Relaxed structures from a DFT study of these cases:
- Mn in place of one Cu atom in the top plane of the Cu(111) surface
- Mn in place of one Cu atom 2.1 Å below the Cu(111) surface
- Mn in place of one Cu atom 4.1 Å below the Cu(111) surface

They can include metastable forms, forms that only their symmetry keeps from distorting, and reference structures, such as a clean host or a free molecule. Many lattices were held, and may come from another functional. Learned potentials proposed many of the starting structures, and made any amorphous part.

A slab (53 Cu and 1 Mn atoms, net moment 4.6 μB), relaxed in rev-vdW-DF2 with the first 18 atoms held:
54
Lattice="7.6515 0 0 -3.8258 6.6264 0 0 0 23.9" pbc="T T F"
Cu 0 0 5.5
Cu 2.55 0 5.5
Cu 5.101 0 5.5
Cu -1.275 2.209 5.5
Cu 1.275 2.209 5.5
Cu 3.826 2.209 5.5
Cu -2.55 4.418 5.5
Cu 0 4.418 5.5
Cu 2.55 4.418 5.5
Cu 0 1.472 7.583
Cu 2.551 1.472 7.583
Cu 5.101 1.472 7.583
Cu -1.275 3.681 7.583
Cu 1.275 3.681 7.583
Cu 3.826 3.681 7.583
Cu -2.551 5.89 7.583
Cu 0 5.89 7.583
Cu 2.55 5.89 7.583
Cu 1.275 0.736 9.662
Cu 3.826 0.736 9.666
Cu 6.375 0.737 9.666
Cu -0.001 2.946 9.666
Cu 2.551 2.945 9.666
Cu 5.101 2.945 9.667
Cu -1.275 5.153 9.666
Cu 1.274 5.153 9.668
Cu 3.826 5.152 9.666
Cu 7.651 -0.001 11.742
Cu 1.275 2.209 11.741
Cu 3.826 2.209 11.747
Cu 6.374 2.209 11.748
Cu -0.001 4.417 11.749
Cu 2.549 4.417 11.749
Cu 5.101 4.416 11.748
Cu -1.275 6.626 11.741
Cu 1.274 6.626 11.749
Cu 0.001 1.471 13.825
Cu 2.547 1.47 13.824
Cu 5.099 1.472 13.835
Cu -1.277 3.68 13.835
Cu 1.274 3.687 13.845
Cu 3.825 3.679 13.835
Cu -2.551 5.891 13.825
Cu 0.004 5.886 13.845
Cu 2.543 5.886 13.844
Cu 1.273 0.735 15.889
Cu 3.816 0.748 15.898
Cu 6.38 0.748 15.899
Cu -0.011 2.931 15.899
Cu 2.556 2.93 15.898
Cu 5.098 2.943 15.9
Cu -1.293 5.151 15.899
Cu 3.838 5.15 15.899
Mn 1.273 5.152 16.069

A slab (53 Cu and 1 Mn atoms, net moment 4.4 μB), relaxed in rev-vdW-DF2 with the first 18 atoms held:
54
Lattice="7.6515 0 0 -3.8258 6.6264 0 0 0 23.9" pbc="T T F"
Cu 0 0 5.5
Cu 2.55 0 5.5
Cu 5.101 0 5.5
Cu -1.275 2.209 5.5
Cu 1.275 2.209 5.5
Cu 3.826 2.209 5.5
Cu -2.55 4.418 5.5
Cu 0 4.418 5.5
Cu 2.55 4.418 5.5
Cu 0 1.472 7.583
Cu 2.551 1.472 7.583
Cu 5.101 1.472 7.583
Cu -1.275 3.681 7.583
Cu 1.275 3.681 7.583
Cu 3.826 3.681 7.583
Cu -2.551 5.89 7.583
Cu 0 5.89 7.583
Cu 2.55 5.89 7.583
Cu 1.274 0.737 9.668
Cu 3.825 0.737 9.672
Cu 6.377 0.737 9.668
Cu 0 2.944 9.668
Cu 2.551 2.945 9.673
Cu 5.099 2.945 9.673
Cu -1.276 5.153 9.672
Cu 1.275 5.153 9.672
Cu 3.825 5.152 9.673
Cu 0 0.001 11.754
Cu 2.547 0.003 11.756
Cu 5.104 0.003 11.756
Cu -1.275 2.209 11.754
Cu 1.274 2.209 11.754
Cu 3.825 2.209 11.763
Cu 0 4.414 11.757
Cu 2.551 4.416 11.763
Cu 5.1 4.416 11.763
Cu 0 1.472 13.847
Cu 2.547 1.481 13.855
Cu 5.104 1.482 13.855
Cu -1.282 3.673 13.855
Cu 1.281 3.673 13.855
Cu 3.825 3.68 13.856
Cu -2.56 5.888 13.855
Mn 0 5.89 13.896
Cu 2.56 5.888 13.855
Cu 1.273 0.737 15.912
Cu 6.378 0.737 15.912
Cu 0 2.941 15.912
Cu 2.555 2.947 15.927
Cu 5.096 2.947 15.927
Cu 3.825 5.147 15.928
Cu 3.825 0.746 15.958
Cu -1.284 5.147 15.958
Cu 1.283 5.147 15.958

A slab (53 Cu and 1 Mn atoms, net moment 4.2 μB), relaxed in rev-vdW-DF2 with the first 18 atoms held:
54
Lattice="7.6515 0 0 -3.8258 6.6264 0 0 0 23.9" pbc="T T F"
Cu 0 0 5.5
Cu 2.55 0 5.5
Cu 5.101 0 5.5
Cu -1.275 2.209 5.5
Cu 1.275 2.209 5.5
Cu 3.826 2.209 5.5
Cu -2.55 4.418 5.5
Cu 0 4.418 5.5
Cu 2.55 4.418 5.5
Cu 0 1.472 7.583
Cu 2.551 1.472 7.583
Cu 5.101 1.472 7.583
Cu -1.275 3.681 7.583
Cu 1.275 3.681 7.583
Cu 3.826 3.681 7.583
Cu -2.551 5.89 7.583
Cu 0 5.89 7.583
Cu 2.55 5.89 7.583
Cu 1.275 0.736 9.672
Cu 3.825 0.736 9.676
Cu 6.375 0.736 9.672
Cu -0.001 2.939 9.668
Cu 2.55 2.945 9.676
Cu 5.1 2.944 9.676
Cu -1.281 5.156 9.668
Cu 1.28 5.157 9.668
Cu 3.825 5.153 9.672
Cu 0 0 11.762
Cu 2.547 0.007 11.767
Cu 5.103 0.007 11.767
Cu 1.28 2.202 11.767
Cu 3.825 2.208 11.766
Cu 6.37 2.202 11.767
Mn -0.001 4.417 11.776
Cu 2.558 4.415 11.767
Cu 5.092 4.415 11.767
Cu -0.001 1.473 13.857
Cu 2.552 1.473 13.864
Cu 5.097 1.473 13.864
Cu -1.283 3.676 13.876
Cu 1.282 3.676 13.876
Cu 3.825 3.677 13.864
Cu -2.551 5.888 13.857
Cu -0.001 5.898 13.876
Cu 2.548 5.888 13.856
Cu 1.274 0.735 15.919
Cu 3.825 0.735 15.934
Cu 6.375 0.735 15.919
Cu -0.001 2.942 15.934
Cu 2.55 2.943 15.934
Cu 5.1 2.943 15.934
Cu -1.277 5.153 15.934
Cu 1.275 5.153 15.934
Cu 3.825 5.153 15.919
